Relaxed structures: P4/mmm MnAl(001) on Fd-3m MgAl2O4(100)

4 cells of MnAl(001) on 1 of MgAl2O4(100), with [010] along [011]; the film is strained by +2.1% and +2.1% in the plane and −2.4% along its normal. The learned potential PET-MAD placed the film on the substrate, for up to three pairs of terminations. DFT then relaxed up to 6 Å on each side of the interface, with the rest of the substrate held and the rest of the film rigid, and the same atoms of each slab alone.

The interface (34 Al, 9 Mg, 16 Mn and 36 O atoms), relaxed in r2SCAN+rVV10:
95
Lattice="5.7005 0 0 0 5.7005 0 0 0 46.08" pbc="T T F"
O 1.285 3.203 7.074
O 4.088 4.568 7.623
Al 5.66 3.941 7.708
Mg 2.751 3.095 8.245
O 5.614 1.124 9.319
O 2.785 1.272 9.424
O 0.094 4.374 9.449
Al 4.183 5.614 9.357
Al 1.347 0.054 9.683
O 2.715 4.439 9.694
Mg 0.008 2.702 10.488
O 4.086 0.012 11.367
O 1.56 0.078 11.486
Al 2.87 1.448 11.511
Al 2.835 4.282 11.531
O 1.573 2.844 11.634
O 4.125 2.849 11.612
Mg 5.639 5.698 12.534
O 2.85 1.578 13.425
O 2.85 4.122 13.425
Al 1.425 2.85 13.533
Al 4.275 2.85 13.533
O 0 1.578 13.642
O 0 4.122 13.642
Mg 2.85 0 14.541
O 1.272 2.85 15.44
O 4.429 2.85 15.44
Al 0 1.425 15.549
Al 0 4.275 15.549
O 1.272 0 15.657
O 4.429 0 15.657
Mg 2.85 2.85 16.556
O 0 1.272 17.456
O 0 4.429 17.456
Al 1.425 0 17.564
Al 4.275 0 17.564
O 2.85 1.272 17.673
O 2.85 4.429 17.673
Mg 0 2.85 18.572
O 1.578 0 19.471
O 4.122 0 19.471
Al 2.85 1.425 19.58
Al 2.85 4.275 19.58
O 1.578 2.85 19.688
O 4.122 2.85 19.688
Mg 0.002 5.641 20.586
O 2.85 1.582 21.483
O 2.849 4.122 21.505
Al 1.421 2.861 21.609
Al 4.282 2.858 21.595
O 0.018 1.55 21.653
O 0.007 4.09 21.744
Mg 2.908 0.013 22.594
Al 5.681 1.338 23.474
O 1.241 2.77 23.542
O 4.408 2.762 23.502
O 4.508 5.678 23.699
Al 5.63 4.199 23.84
O 1.321 5.681 23.85
Mg 2.849 2.912 24.657
Al 2.247 5.533 25.425
O 5.59 3.972 25.662
O 2.762 1.439 25.831
Mn 4.151 4.215 27.065
Mn 1.166 4.186 27.166
Mn 1.307 1.374 27.35
Mn 4.085 1.384 27.322
Al 2.69 2.839 29.021
Al 5.515 2.797 29.017
Al 2.69 5.587 29.004
Al 5.522 5.631 28.99
Mn 1.261 1.359 30.723
Mn 4.101 1.358 30.717
Mn 1.248 4.217 30.737
Mn 4.106 4.218 30.748
Al 2.679 2.788 32.464
Al 5.529 2.788 32.464
Al 2.679 5.638 32.464
Al 5.529 5.638 32.464
Mn 1.254 1.363 34.183
Mn 4.104 1.363 34.183
Mn 1.254 4.213 34.183
Mn 4.104 4.213 34.183
Al 2.679 2.788 35.902
Al 5.529 2.788 35.902
Al 2.679 5.638 35.902
Al 5.529 5.638 35.902
Mn 1.254 1.363 37.62
Mn 4.104 1.363 37.62
Mn 1.254 4.213 37.62
Mn 4.104 4.213 37.62
Al 2.679 2.788 39.339
Al 5.529 2.788 39.339
Al 2.679 5.638 39.339
Al 5.529 5.638 39.339

The strained slab of P4/mmm MnAl(001) alone (16 Al and 16 Mn atoms), relaxed in r2SCAN+rVV10:
32
Lattice="5.7005 0 0 0 5.7005 0 0 0 25.6" pbc="T T F"
Mn 1.293 1.385 6.785
Mn 4.144 1.385 6.785
Mn 1.293 4.235 6.785
Mn 4.144 4.235 6.785
Al 2.718 2.81 8.504
Al 5.569 2.81 8.504
Al 2.718 5.66 8.504
Al 5.569 5.66 8.504
Mn 1.293 1.385 10.222
Mn 4.144 1.385 10.222
Mn 1.293 4.235 10.222
Mn 4.144 4.235 10.222
Al 2.718 2.81 11.941
Al 5.569 2.81 11.941
Al 2.718 5.66 11.941
Al 5.569 5.66 11.941
Mn 1.293 1.385 13.659
Mn 4.144 1.385 13.659
Mn 1.293 4.235 13.659
Mn 4.144 4.235 13.659
Al 2.718 2.81 15.378
Al 5.569 2.81 15.378
Al 2.718 5.66 15.378
Al 5.569 5.66 15.378
Mn 1.293 1.385 17.096
Mn 4.144 1.385 17.096
Mn 1.293 4.235 17.096
Mn 4.144 4.235 17.096
Al 2.718 2.81 18.815
Al 5.569 2.81 18.815
Al 2.718 5.66 18.815
Al 5.569 5.66 18.815

The strained slab of P4/mmm MnAl(001) alone (16 Al and 16 Mn atoms), relaxed in r2SCAN+rVV10:
32
Lattice="5.7005 0 0 0 5.7005 0 0 0 25.6" pbc="T T F"
Al 0.096 1.287 6.815
Al 2.946 1.287 6.815
Al 0.096 4.138 6.815
Al 2.946 4.138 6.815
Mn 1.521 2.712 8.482
Mn 4.371 2.712 8.482
Mn 1.521 5.563 8.482
Mn 4.371 5.563 8.482
Al 0.096 1.287 10.214
Al 2.946 1.287 10.214
Al 0.096 4.138 10.214
Al 2.946 4.138 10.214
Mn 1.521 2.712 11.941
Mn 4.372 2.712 11.941
Mn 1.521 5.563 11.941
Mn 4.372 5.563 11.941
Al 0.096 1.287 13.659
Al 2.946 1.287 13.659
Al 0.096 4.138 13.659
Al 2.946 4.138 13.659
Mn 1.521 2.712 15.378
Mn 4.372 2.712 15.378
Mn 1.521 5.563 15.378
Mn 4.372 5.563 15.378
Al 0.096 1.287 17.096
Al 2.946 1.287 17.096
Al 0.096 4.138 17.096
Al 2.946 4.138 17.096
Mn 1.521 2.712 18.815
Mn 4.372 2.712 18.815
Mn 1.521 5.563 18.815
Mn 4.372 5.563 18.815
